Relaxed point defects in Mo7S14Sb8 (P3)

Each is one defect in a periodic cell, named by the atoms that it adds and removes. Nearby atoms may have rearranged, and its site needn't be the most stable one. Unless it was free, the lattice is the bulk crystal's, which may come from another functional.

One Mo vacancy (Mo20S42Sb24, charge +2), loosely relaxed in r2SCAN+rVV10:
86
Lattice="8.3551 0 -11.6907 -4.1776 7.2358 -11.6907 4.1776 7.2358 11.6907" pbc="T T T"
Sb 4.111 7.307 -18.431
Sb 2.077 6.037 -16.801
Sb 6.23 6.167 -16.82
Sb 3.991 9.653 -16.729
S 5.954 2.78 -13.421
S 2.962 3.784 -13.299
S 5.358 5.868 -13.284
S 7.766 7.923 -13.276
S 4.785 8.924 -13.263
S 1.773 9.932 -13.271
S 7.221 11.006 -13.29
S 2.372 6.88 -13.237
S -0.657 7.85 -13.214
Mo 7.744 3.094 -11.874
Mo 4.786 4.1 -11.778
Mo 5.959 12.404 -11.822
Mo 1.811 5.136 -11.692
Mo 7.162 6.193 -11.735
Mo 4.176 7.215 -11.694
Mo 1.167 8.239 -11.683
Mo 6.576 9.299 -11.715
Mo 3.575 10.301 -11.731
Mo -1.195 6.092 -11.623
S 6.012 2.673 -10.3
S 3.04 3.738 -10.179
S 8.345 4.751 -10.22
S 5.382 5.802 -10.173
S -0.671 7.917 -10.156
S 7.752 7.902 -10.152
S 4.785 8.951 -10.15
S 1.791 9.971 -10.153
S 7.172 11.068 -10.198
S 4.214 12.062 -10.22
S 0.069 4.746 -10.096
S 2.383 6.868 -10.125
Sb 6.19 3.694 -6.713
Sb 0.02 7.322 -6.672
Sb 4.152 7.322 -6.743
Sb 6.21 10.887 -6.729
Sb 1.993 3.559 -6.457
Sb 2.01 11.064 -6.538
Sb 8.466 7.299 -6.37
Sb 2.11 6.092 -5.109
Sb 6.186 6.1 -5.099
Sb 4.125 9.714 -5.114
Sb 4.206 2.46 -4.998
Sb 0.04 9.653 -4.955
Sb 8.238 9.8 -4.987
Sb 2.236 13.259 -4.637
Sb 0.021 2.629 -4.543
Sb 10.334 6.149 -4.464
S 10.743 6.829 -1.802
S 0.593 1.75 -1.706
S 8.319 4.756 -1.657
S 7.707 7.895 -1.687
S 3.006 3.805 -1.625
S 0.009 4.874 -1.646
S 5.35 5.826 -1.596
S 2.405 6.896 -1.577
S 4.774 8.921 -1.576
S 1.83 9.952 -1.548
S 4.186 12.015 -1.536
S 1.174 13.106 -1.401
Mo 9.56 8.253 -0.222
Mo 2.34 2.115 -0.055
Mo 1.803 5.159 -0.053
Mo 7.17 6.17 -0.092
Mo 6.58 9.269 -0.061
Mo 4.784 4.11 -0.035
Mo 4.193 7.205 -0.013
Mo 1.203 8.233 -0.007
Mo 3.62 10.281 0.02
Mo 0.655 11.328 0.007
S 10.967 6.904 1.166
S 0.599 1.638 1.351
S 7.85 7.895 1.426
S 2.984 3.79 1.515
S 5.415 5.83 1.523
S 2.397 6.847 1.546
S 4.835 8.901 1.556
S 1.82 9.925 1.567
S 1.331 12.913 1.705
Sb 8.256 7.255 5.136
Sb 2.132 10.864 5.266
Sb 2.039 3.779 5.477
Sb 4.18 7.331 5.781

One Mo vacancy (Mo20S42Sb24, charge -2, atomic moments summing to 1.7 μB), loosely relaxed in r2SCAN+rVV10:
86
Lattice="8.3551 0 -11.6907 -4.1776 7.2358 -11.6907 4.1776 7.2358 11.6907" pbc="T T T"
Sb 4.16 7.25 -18.131
Sb 6.383 6.1 -16.685
Sb 4.174 9.747 -16.647
Sb 2.125 5.993 -16.493
S -0.725 7.881 -13.386
S 7.739 7.916 -13.264
S 7.13 10.999 -13.265
S 5.975 2.746 -13.248
S 2.988 3.806 -13.217
S 5.344 5.857 -13.198
S 4.695 8.904 -13.178
S 2.298 6.984 -13.018
Mo 7.759 3.089 -11.684
Mo 4.795 4.108 -11.666
Mo -1.232 6.221 -11.721
Mo 7.18 6.185 -11.692
Mo 6.533 9.285 -11.69
Mo 3.541 10.38 -11.686
Mo 5.968 12.403 -11.689
Mo 8.333 14.453 -11.674
Mo 1.829 5.177 -11.625
Mo 4.146 7.174 -11.574
S -0.524 7.92 -10.286
S 1.792 9.948 -10.234
S 5.987 2.727 -10.116
S 3.013 3.756 -10.108
S 8.39 4.808 -10.132
S -0.013 4.856 -10.131
S 5.432 5.804 -10.093
S 7.75 7.921 -10.147
S 4.735 8.969 -10.105
S 7.151 11.005 -10.139
S 4.181 12.082 -10.127
S 2.477 6.772 -9.933
Sb -0.023 7.165 -6.864
Sb 2.11 10.961 -6.924
Sb 4.242 7.224 -6.784
Sb 2.078 3.526 -6.647
Sb 8.407 7.259 -6.632
Sb 6.271 10.922 -6.573
Sb 6.234 3.656 -6.55
Sb 0.023 9.66 -5.371
Sb 2.097 6.046 -5.225
Sb 4.055 9.666 -5.206
Sb 10.473 5.96 -5.098
Sb 2.098 13.219 -5.072
Sb -0.043 2.434 -5.012
Sb 6.283 6.124 -5.034
Sb 8.339 9.657 -5.006
Sb 4.15 2.475 -4.908
S 6.006 2.856 -1.654
S 0.555 1.692 -1.554
S 3.009 3.765 -1.593
S 0.011 4.806 -1.571
S 8.361 4.846 -1.567
S 5.379 5.912 -1.565
S 2.397 6.885 -1.568
S 7.763 7.938 -1.561
S 4.779 8.977 -1.56
S 1.793 9.986 -1.578
S 1.143 13.066 -1.556
S 10.733 6.889 -1.549
S 4.206 12.094 -1.541
Mo 2.385 2.006 -0.069
Mo 4.837 4.145 -0.063
Mo 1.813 5.146 -0.018
Mo 7.169 6.226 -0.001
Mo 4.174 7.257 0.005
Mo 1.189 8.257 -0.016
Mo 9.548 8.262 0.013
Mo 6.568 9.299 0.012
Mo 3.58 10.349 -0.003
Mo 0.574 11.341 -0.01
S 3.046 3.728 1.486
S 5.368 5.862 1.546
S 1.783 9.973 1.544
S 0.623 1.707 1.552
S 2.382 6.872 1.557
S 10.731 6.879 1.586
S 7.756 7.93 1.578
S 4.767 8.977 1.571
S 1.182 13.068 1.56
Sb 1.966 3.609 4.913
Sb 4.194 7.26 5.065
Sb 2.055 10.922 5.108
Sb 8.471 7.256 5.234

One Mo vacancy (Mo20S42Sb24, charge -4), relaxed in r2SCAN+rVV10:
86
Lattice="8.3551 0 -11.6907 -4.1776 7.2358 -11.6907 4.1776 7.2358 11.6907" pbc="T T T"
Sb 4.202 7.219 -18.597
Sb 2.187 5.983 -16.888
Sb 6.269 6.128 -16.86
Sb 4.095 9.591 -16.895
S 6.015 2.725 -13.269
S 3.009 3.78 -13.273
S 5.367 5.859 -13.253
S 2.389 6.895 -13.255
S -0.651 7.91 -13.269
S 7.758 7.952 -13.277
S 4.773 8.956 -13.257
S 1.764 9.977 -13.278
S 7.172 11.081 -13.276
Mo 7.812 3.147 -11.716
Mo 4.801 4.115 -11.714
Mo 1.82 5.151 -11.707
Mo -1.184 6.141 -11.726
Mo 7.164 6.239 -11.71
Mo 4.176 7.239 -11.692
Mo 1.159 8.258 -11.715
Mo 6.569 9.339 -11.72
Mo 3.545 10.326 -11.713
Mo 5.895 12.43 -11.743
S 6.014 2.699 -10.192
S 0.03 4.799 -10.152
S -0.668 7.914 -10.19
S 7.753 7.969 -10.156
S 1.756 9.971 -10.154
S 7.184 11.103 -10.205
S 4.139 12.047 -10.156
S 3.02 3.777 -10.149
S 8.361 4.873 -10.149
S 5.38 5.848 -10.145
S 2.37 6.892 -10.142
S 4.778 8.979 -10.146
Sb 6.208 3.681 -6.737
Sb 0.094 7.234 -6.72
Sb 4.19 7.23 -6.667
Sb 6.251 10.747 -6.713
Sb 1.983 3.495 -6.518
Sb 8.521 7.206 -6.495
Sb 2.037 11.003 -6.512
Sb 2.118 5.992 -5.054
Sb 6.296 6.05 -5.053
Sb 4.137 9.651 -5.053
Sb 4.219 2.393 -5.04
Sb -0.035 9.606 -5.037
Sb 8.337 9.684 -4.987
Sb -0.065 2.566 -4.658
Sb 10.366 5.875 -4.678
Sb 2.261 13.257 -4.669
S 2.987 3.833 -1.597
S 8.29 4.803 -1.603
S 0.008 4.877 -1.591
S 5.339 5.861 -1.573
S 2.404 6.919 -1.571
S 10.673 6.891 -1.582
S 7.71 7.911 -1.601
S 4.791 8.932 -1.573
S 1.832 9.968 -1.604
S 4.224 12.027 -1.591
S 0.603 1.732 -1.51
S 1.202 13.073 -1.531
Mo 2.371 2.129 -0.031
Mo 4.766 4.147 -0.023
Mo 1.8 5.209 -0.02
Mo 7.121 6.195 -0.023
Mo 4.177 7.238 0.005
Mo 9.497 8.227 -0.043
Mo 1.207 8.276 -0.024
Mo 6.557 9.294 -0.018
Mo 3.611 10.309 -0.021
Mo 0.66 11.355 -0.043
S 0.626 1.819 1.542
S 2.99 3.827 1.532
S 10.69 6.882 1.47
S 7.73 7.915 1.532
S 1.815 9.978 1.529
S 1.252 13.027 1.524
S 5.357 5.85 1.563
S 2.384 6.912 1.561
S 4.785 8.953 1.566
Sb 2.078 3.649 5.063
Sb 8.327 7.187 5.072
Sb 2.126 10.831 5.116
Sb 4.192 7.241 5.641

One Mo vacancy (Mo20S42Sb24, charge +1, atomic moments summing to 0.8 μB), loosely relaxed in r2SCAN+rVV10:
86
Lattice="8.3551 0 -11.6907 -4.1776 7.2358 -11.6907 4.1776 7.2358 11.6907" pbc="T T T"
Sb 4.125 7.313 -18.439
Sb 2.078 6.05 -16.818
Sb 6.234 6.181 -16.818
Sb 4.005 9.663 -16.744
S 5.974 2.754 -13.394
S 2.972 3.778 -13.299
S 5.361 5.856 -13.285
S 7.771 7.919 -13.283
S 4.786 8.916 -13.268
S 1.774 9.926 -13.276
S 7.219 11.004 -13.294
S 2.375 6.87 -13.24
S -0.655 7.855 -13.217
Mo 7.774 3.102 -11.852
Mo 4.794 4.092 -11.773
Mo 5.962 12.382 -11.815
Mo 1.813 5.129 -11.694
Mo 7.164 6.194 -11.737
Mo 4.179 7.207 -11.698
Mo 1.17 8.231 -11.687
Mo 6.58 9.294 -11.724
Mo 3.574 10.296 -11.737
Mo -1.196 6.09 -11.634
S 6.016 2.666 -10.294
S 3.041 3.732 -10.179
S 8.353 4.772 -10.21
S 5.386 5.799 -10.173
S -0.665 7.912 -10.155
S 7.758 7.903 -10.161
S 4.787 8.945 -10.158
S 1.792 9.965 -10.158
S 7.162 11.052 -10.198
S 4.208 12.052 -10.219
S 0.063 4.744 -10.101
S 2.386 6.861 -10.128
Sb 6.187 3.709 -6.714
Sb 0.019 7.321 -6.677
Sb 4.155 7.325 -6.736
Sb 6.215 10.881 -6.731
Sb 1.983 3.565 -6.472
Sb 2.013 11.071 -6.541
Sb 8.471 7.305 -6.394
Sb 2.11 6.101 -5.105
Sb 6.199 6.118 -5.1
Sb 4.119 9.721 -5.108
Sb 4.203 2.463 -5.001
Sb 0.025 9.667 -4.978
Sb 8.246 9.797 -4.982
Sb 2.226 13.282 -4.662
Sb -0.001 2.641 -4.557
Sb 10.315 6.133 -4.473
S 0.591 1.748 -1.667
S 8.327 4.752 -1.655
S 10.766 6.832 -1.746
S 7.712 7.889 -1.683
S 3.005 3.794 -1.618
S 0.014 4.872 -1.64
S 5.353 5.82 -1.601
S 2.41 6.891 -1.583
S 4.776 8.919 -1.582
S 1.825 9.961 -1.557
S 4.189 12.015 -1.544
S 1.162 13.135 -1.373
Mo 9.547 8.226 -0.194
Mo 1.808 5.162 -0.05
Mo 7.169 6.165 -0.09
Mo 6.58 9.265 -0.063
Mo 2.355 2.108 -0.034
Mo 4.786 4.107 -0.039
Mo 4.195 7.202 -0.02
Mo 1.21 8.232 -0.018
Mo 3.619 10.279 0.012
Mo 0.646 11.324 0.014
S 10.892 6.893 1.254
S 0.617 1.696 1.407
S 7.829 7.885 1.437
S 2.995 3.797 1.518
S 5.413 5.826 1.52
S 2.403 6.852 1.542
S 4.831 8.9 1.549
S 1.823 9.918 1.561
S 1.308 12.916 1.695
Sb 8.252 7.266 5.117
Sb 2.125 10.881 5.244
Sb 2.036 3.789 5.417
Sb 4.151 7.335 5.775

One Mo vacancy (Mo20S42Sb24, charge -3, atomic moments summing to 0.8 μB), relaxed in r2SCAN+rVV10:
86
Lattice="8.3551 0 -11.6907 -4.1776 7.2358 -11.6907 4.1776 7.2358 11.6907" pbc="T T T"
Sb 4.196 7.223 -18.498
Sb 2.159 5.964 -16.847
Sb 6.292 6.111 -16.826
Sb 4.108 9.621 -16.848
S 6.005 2.738 -13.266
S 3.005 3.789 -13.266
S 5.369 5.867 -13.251
S 2.392 6.901 -13.254
S -0.643 7.913 -13.269
S 7.756 7.954 -13.27
S 4.782 8.964 -13.256
S 1.767 9.983 -13.274
S 7.18 11.104 -13.259
Mo 7.803 3.123 -11.702
Mo 4.799 4.129 -11.707
Mo 1.818 5.162 -11.702
Mo -1.184 6.168 -11.716
Mo 7.161 6.239 -11.701
Mo 4.18 7.247 -11.688
Mo 1.165 8.264 -11.711
Mo 6.572 9.347 -11.714
Mo 3.552 10.327 -11.708
Mo 5.882 12.471 -11.737
S 5.999 2.713 -10.176
S -0.655 7.917 -10.176
S 7.191 11.127 -10.208
S 4.134 12.052 -10.151
S 3.016 3.787 -10.141
S 0.029 4.81 -10.148
S 8.354 4.864 -10.139
S 5.38 5.857 -10.136
S 2.375 6.9 -10.137
S 7.749 7.972 -10.144
S 4.784 8.987 -10.139
S 1.761 9.976 -10.149
Sb 6.223 3.674 -6.719
Sb 0.092 7.233 -6.7
Sb 4.197 7.218 -6.674
Sb 6.255 10.751 -6.709
Sb 2.011 3.505 -6.557
Sb 2.048 10.955 -6.568
Sb 8.488 7.211 -6.549
Sb 2.125 5.984 -5.068
Sb 6.298 6.055 -5.062
Sb 4.137 9.639 -5.073
Sb 4.213 2.397 -5.049
Sb -0.021 9.617 -5.047
Sb 8.335 9.663 -5.002
Sb -0.055 2.527 -4.763
Sb 10.383 5.881 -4.8
Sb 2.236 13.251 -4.795
S 2.975 3.816 -1.584
S 8.284 4.809 -1.596
S 0.001 4.864 -1.577
S 5.332 5.862 -1.566
S 2.399 6.911 -1.56
S 10.669 6.888 -1.591
S 7.717 7.918 -1.584
S 4.791 8.934 -1.563
S 1.837 9.959 -1.594
S 4.218 12.037 -1.578
S 0.582 1.689 -1.489
S 1.201 13.064 -1.538
Mo 2.355 2.103 -0.02
Mo 4.763 4.144 -0.017
Mo 1.793 5.199 -0.009
Mo 7.117 6.195 -0.015
Mo 4.174 7.239 0.014
Mo 1.201 8.271 -0.013
Mo 9.516 8.251 -0.036
Mo 6.558 9.303 -0.01
Mo 3.612 10.31 -0.012
Mo 0.696 11.373 -0.036
S 2.984 3.812 1.537
S 10.682 6.877 1.504
S 7.737 7.922 1.532
S 1.82 9.972 1.539
S 1.252 13.022 1.547
S 0.611 1.787 1.563
S 5.352 5.849 1.572
S 2.381 6.904 1.573
S 4.787 8.955 1.576
Sb 2.08 3.612 5.037
Sb 8.354 7.197 5.059
Sb 2.109 10.84 5.107
Sb 4.19 7.234 5.488

One Sb vacancy (Mo21S42Sb23, charge -1), loosely relaxed in r2SCAN+rVV10:
86
Lattice="8.3551 0 -11.6907 -4.1776 7.2358 -11.6907 4.1776 7.2358 11.6907" pbc="T T T"
Mo 4.181 7.23 -23.362
Sb 4.449 7.237 -18.354
Sb 2.282 5.981 -16.775
Sb 4.119 9.635 -16.768
S 5.986 2.747 -13.271
S 2.986 3.792 -13.276
S 5.375 5.857 -13.272
S 2.398 6.898 -13.254
S -0.597 7.918 -13.26
S 7.761 7.918 -13.277
S 4.784 8.948 -13.253
S 1.802 9.989 -13.267
S 7.162 11.028 -13.28
Mo 7.767 3.094 -11.692
Mo 4.783 4.13 -11.717
Mo 1.796 5.169 -11.706
Mo -1.189 6.194 -11.699
Mo 7.165 6.196 -11.707
Mo 4.185 7.229 -11.689
Mo 1.197 8.265 -11.701
Mo 6.574 9.308 -11.707
Mo 3.59 10.331 -11.7
Mo 5.979 12.404 -11.694
S 5.965 2.748 -10.151
S 2.998 3.791 -10.155
S 7.763 7.926 -10.16
S 0.007 4.817 -10.138
S 8.36 4.824 -10.132
S 5.38 5.845 -10.137
S 2.386 6.886 -10.132
S -0.591 7.915 -10.127
S 4.787 8.957 -10.13
S 1.799 9.979 -10.145
S 7.181 11.025 -10.147
S 4.185 12.054 -10.132
Sb 6.217 3.676 -6.664
Sb 3.918 7.243 -6.669
Sb 1.99 3.567 -6.588
Sb 8.342 7.298 -6.582
Sb 1.905 10.821 -6.551
Sb 6.221 10.779 -6.625
Sb 1.592 6.066 -5.178
Sb 10.422 5.912 -5.06
Sb 6.138 6.092 -5.082
Sb -1.488 6.264 -5.125
Sb 4.044 9.64 -5.051
Sb 2.161 13.288 -5.069
Sb -0.097 2.352 -5.033
Sb 4.184 2.445 -5.023
Sb 8.316 9.704 -4.952
Sb -0.058 9.726 -4.78
S 2.987 3.786 -1.573
S 0.008 4.811 -1.573
S 8.363 4.82 -1.573
S 5.37 5.852 -1.552
S 2.406 6.884 -1.571
S 10.757 6.896 -1.556
S 7.763 7.912 -1.579
S 4.783 8.94 -1.563
S 1.801 9.988 -1.602
S 4.183 12.058 -1.584
S 1.188 13.097 -1.56
S 0.611 1.706 -1.544
Mo 2.397 2.064 0.004
Mo 4.783 4.127 -0.008
Mo 1.796 5.166 -0.009
Mo 7.167 6.198 -0.005
Mo 4.182 7.231 0.011
Mo 1.201 8.266 -0.028
Mo 9.55 8.265 -0.011
Mo 6.571 9.303 -0.019
Mo 3.587 10.333 -0.017
Mo 0.599 11.361 -0.028
S 2.996 3.793 1.55
S 7.753 7.929 1.544
S 1.792 9.982 1.533
S 0.605 1.723 1.576
S 5.38 5.847 1.567
S 2.381 6.892 1.559
S 10.739 6.889 1.573
S 4.781 8.965 1.558
S 1.202 13.071 1.559
Sb 2.133 3.48 5.109
Sb 4.161 7.19 5.055
Sb 8.507 7.256 5.069
Sb 2.063 10.978 5.16

One Sb vacancy (Mo21S42Sb23, charge -3), relaxed in r2SCAN+rVV10:
86
Lattice="8.3551 0 -11.6907 -4.1776 7.2358 -11.6907 4.1776 7.2358 11.6907" pbc="T T T"
Mo 4.181 7.238 -23.368
Sb 5.271 6.607 -17.256
Sb 2.278 6.01 -16.675
Sb 4.134 9.602 -16.592
S 5.982 2.759 -13.276
S 2.987 3.797 -13.274
S 5.379 5.866 -13.278
S 2.395 6.891 -13.267
S -0.593 7.914 -13.274
S 7.765 7.925 -13.274
S 4.783 8.947 -13.26
S 1.805 9.989 -13.286
S 7.168 11.036 -13.271
Mo 7.769 3.104 -11.702
Mo 4.79 4.146 -11.715
Mo 1.799 5.181 -11.702
Mo -1.188 6.204 -11.692
Mo 7.162 6.202 -11.703
Mo 4.183 7.225 -11.684
Mo 1.196 8.263 -11.71
Mo 6.568 9.309 -11.709
Mo 3.584 10.333 -11.705
Mo 5.971 12.41 -11.699
S 5.97 2.753 -10.153
S 3.006 3.797 -10.154
S 7.751 7.935 -10.151
S 1.79 9.981 -10.157
S 0.011 4.831 -10.125
S 8.358 4.828 -10.134
S 5.382 5.851 -10.122
S 2.381 6.895 -10.12
S -0.592 7.934 -10.138
S 4.781 8.963 -10.132
S 7.169 11.029 -10.141
S 4.18 12.056 -10.135
Sb -0.125 7.135 -6.702
Sb 8.432 7.204 -6.676
Sb 2.058 10.935 -6.692
Sb 2.007 3.573 -6.64
Sb 6.307 3.566 -6.586
Sb 4.123 7.231 -6.63
Sb 6.182 10.834 -6.51
Sb -0.024 9.557 -5.183
Sb 4.149 2.391 -5.07
Sb 10.474 5.938 -5.066
Sb 2.014 5.992 -5.088
Sb 6.308 6.045 -5.108
Sb 8.394 9.646 -5.096
Sb 2.223 13.334 -5.085
Sb -0.185 2.588 -5.038
Sb 4.009 9.626 -5.016
S 0.605 1.71 -1.561
S 2.981 3.797 -1.586
S 0.003 4.827 -1.583
S 8.359 4.819 -1.581
S 5.365 5.865 -1.561
S 2.399 6.902 -1.56
S 10.757 6.899 -1.56
S 7.761 7.92 -1.581
S 1.8 9.996 -1.58
S 4.184 12.062 -1.576
S 1.19 13.096 -1.554
S 4.779 8.951 -1.549
Mo 2.395 2.069 -0.016
Mo 4.778 4.13 -0.023
Mo 1.79 5.177 -0.012
Mo 7.165 6.199 -0.008
Mo 4.176 7.237 0.017
Mo 1.199 8.274 -0.01
Mo 9.552 8.267 -0.014
Mo 6.572 9.304 -0.012
Mo 3.58 10.339 -0.002
Mo 0.607 11.368 -0.006
S 2.995 3.797 1.543
S 7.759 7.928 1.543
S 0.607 1.73 1.568
S 5.377 5.844 1.566
S 2.381 6.889 1.572
S 10.74 6.893 1.571
S 4.782 8.968 1.568
S 1.792 9.987 1.553
S 1.198 13.089 1.576
Sb 8.563 7.218 5.035
Sb 1.951 11.093 5.033
Sb 1.944 3.492 5.086
Sb 4.182 7.324 5.13

One S vacancy (Mo21S41Sb24, charge -2), loosely relaxed in r2SCAN+rVV10:
86
Lattice="8.3551 0 -11.6907 -4.1776 7.2358 -11.6907 4.1776 7.2358 11.6907" pbc="T T T"
Sb 4.21 7.234 -18.177
Sb 2.124 5.925 -16.653
Sb 6.373 6.034 -16.678
Sb 4.21 9.599 -16.435
S 5.967 2.788 -13.306
S 2.981 3.835 -13.325
S 2.431 7.022 -13.26
S -0.608 7.934 -13.27
S 7.674 7.955 -13.267
S 1.826 9.955 -13.267
S 5.344 6.016 -13.245
S 7.08 10.944 -13.232
Mo 4.765 4.187 -11.754
Mo 1.792 5.214 -11.751
Mo 7.745 3.115 -11.724
Mo -1.222 6.207 -11.728
Mo 7.162 6.238 -11.694
Mo 4.172 7.392 -11.665
Mo 1.163 8.298 -11.682
Mo 5.954 12.386 -11.691
Mo 6.553 9.257 -11.594
Mo 3.491 10.25 -11.592
S 5.935 2.792 -10.189
S 2.985 3.822 -10.219
S 0.006 4.837 -10.186
S -0.649 7.923 -10.152
S 8.342 4.829 -10.148
S 5.339 5.892 -10.149
S 2.39 6.902 -10.135
S 7.783 7.93 -10.112
S 1.719 9.997 -10.086
S 7.172 11.04 -10.129
S 4.156 12.059 -10.119
S 4.775 8.998 -10.039
Sb 2.109 3.515 -6.658
Sb 4.229 7.188 -6.661
Sb 2.088 10.913 -6.685
Sb 0.09 7.196 -6.645
Sb 8.47 7.202 -6.607
Sb 6.264 10.785 -6.628
Sb 6.345 3.585 -6.463
Sb -0.037 2.41 -5.06
Sb 2.155 5.934 -5.068
Sb 0.057 9.627 -5.058
Sb 4.114 9.627 -5.082
Sb 4.18 2.379 -4.965
Sb 10.507 5.93 -4.996
Sb 6.345 6.083 -5
Sb 8.383 9.631 -5.024
Sb 2.169 13.29 -5.023
S 0.583 1.712 -1.575
S 2.972 3.795 -1.59
S -0.023 4.852 -1.588
S 5.36 5.839 -1.57
S 2.372 6.903 -1.584
S 10.725 6.877 -1.561
S 7.759 7.896 -1.611
S 4.772 8.95 -1.603
S 1.773 10 -1.603
S 4.171 12.094 -1.622
S 1.145 13.096 -1.582
S 8.331 4.69 -1.52
Mo 6.567 9.32 -0.07
Mo 3.583 10.353 -0.058
Mo 2.362 2.076 -0.024
Mo 4.758 4.124 -0.016
Mo 1.774 5.178 -0.028
Mo 7.151 6.188 -0.02
Mo 4.17 7.24 -0.024
Mo 12.508 7.24 -0.004
Mo 1.179 8.276 -0.031
Mo 9.537 8.288 -0.043
Mo 0.578 11.366 -0.027
S 0.569 1.737 1.545
S 2.962 3.803 1.533
S 5.363 5.862 1.537
S 2.38 6.903 1.534
S 10.707 6.906 1.546
S 7.737 7.948 1.505
S 4.782 8.983 1.508
S 1.8 9.996 1.506
S 1.179 13.084 1.542
Sb 2.069 10.899 5.048
Sb 2.032 3.498 5.13
Sb 4.207 7.196 5.079
Sb 8.473 7.218 5.093

One interstitial Mo atom (Mo22S42Sb24, charge +2), loosely relaxed in r2SCAN+rVV10:
88
Lattice="8.3551 0 -11.6907 -4.1776 7.2358 -11.6907 4.1776 7.2358 11.6907" pbc="T T T"
Mo 4.176 7.237 -23.368
Sb 4.195 7.231 -18.248
Sb 2.26 5.908 -16.613
Sb 6.289 6.218 -16.599
Sb 3.993 9.564 -16.609
Mo 4.179 7.232 -15.075
S 5.971 2.738 -13.29
S 5.318 5.836 -13.344
S 2.396 6.948 -13.348
S -0.615 7.931 -13.29
S 4.823 8.922 -13.344
S 7.173 11.04 -13.289
Mo 1.805 5.175 -11.765
Mo 7.149 6.213 -11.764
Mo 3.577 10.323 -11.765
Mo 7.752 3.102 -11.722
Mo 4.752 4.119 -11.745
Mo -1.191 6.208 -11.721
Mo 4.178 7.237 -11.732
Mo 1.189 8.298 -11.747
Mo 6.587 9.296 -11.743
Mo 5.968 12.4 -11.72
S 5.956 2.759 -10.168
S 2.977 3.807 -10.182
S 0.022 4.835 -10.173
S 8.334 4.838 -10.173
S 5.363 5.85 -10.194
S 2.379 6.902 -10.196
S -0.592 7.935 -10.168
S 7.744 7.914 -10.183
S 4.78 8.96 -10.193
S 1.803 9.99 -10.186
S 7.164 11.019 -10.167
S 4.172 12.035 -10.173
Sb 4.187 7.22 -6.674
Sb 8.47 7.207 -6.66
Sb 2.018 3.528 -6.631
Sb 2.039 10.936 -6.641
Sb 6.158 3.648 -6.523
Sb 0.118 7.284 -6.491
Sb 6.267 10.736 -6.531
Sb 6.318 6.133 -5.05
Sb -0.067 2.408 -4.974
Sb 2.19 5.929 -5.021
Sb 10.487 5.982 -5
Sb 4.061 9.621 -5.046
Sb 2.128 13.305 -4.972
Sb 4.09 2.448 -4.926
Sb 8.337 9.538 -4.939
Sb 0.057 9.696 -4.927
S 0.597 1.706 -1.56
S 5.957 2.777 -1.625
S 2.97 3.801 -1.588
S 0.001 4.818 -1.613
S 8.357 4.831 -1.612
S 5.357 5.866 -1.577
S 2.398 6.903 -1.573
S 10.753 6.899 -1.559
S -0.578 7.926 -1.62
S 7.755 7.911 -1.584
S 4.777 8.943 -1.573
S 1.803 9.999 -1.587
S 7.152 11.006 -1.622
S 4.172 12.061 -1.612
S 1.179 13.102 -1.56
Mo 2.383 2.076 -0.021
Mo 4.772 4.139 -0.036
Mo 1.782 5.177 -0.029
Mo 7.158 6.195 -0.028
Mo 4.176 7.237 -0.002
Mo 1.194 8.271 -0.032
Mo 9.543 8.265 -0.019
Mo 6.562 9.302 -0.031
Mo 3.588 10.341 -0.03
Mo 0.603 11.372 -0.021
S 2.985 3.802 1.535
S 5.374 5.847 1.545
S 2.373 6.893 1.547
S 7.747 7.923 1.538
S 4.778 8.97 1.547
S 1.797 9.989 1.535
S 0.594 1.741 1.556
S 10.726 6.883 1.557
S 1.208 13.088 1.556
Sb 4.205 7.237 5.09
Sb 2.021 3.483 5.239
Sb 8.5 7.24 5.257
Sb 1.996 10.96 5.252
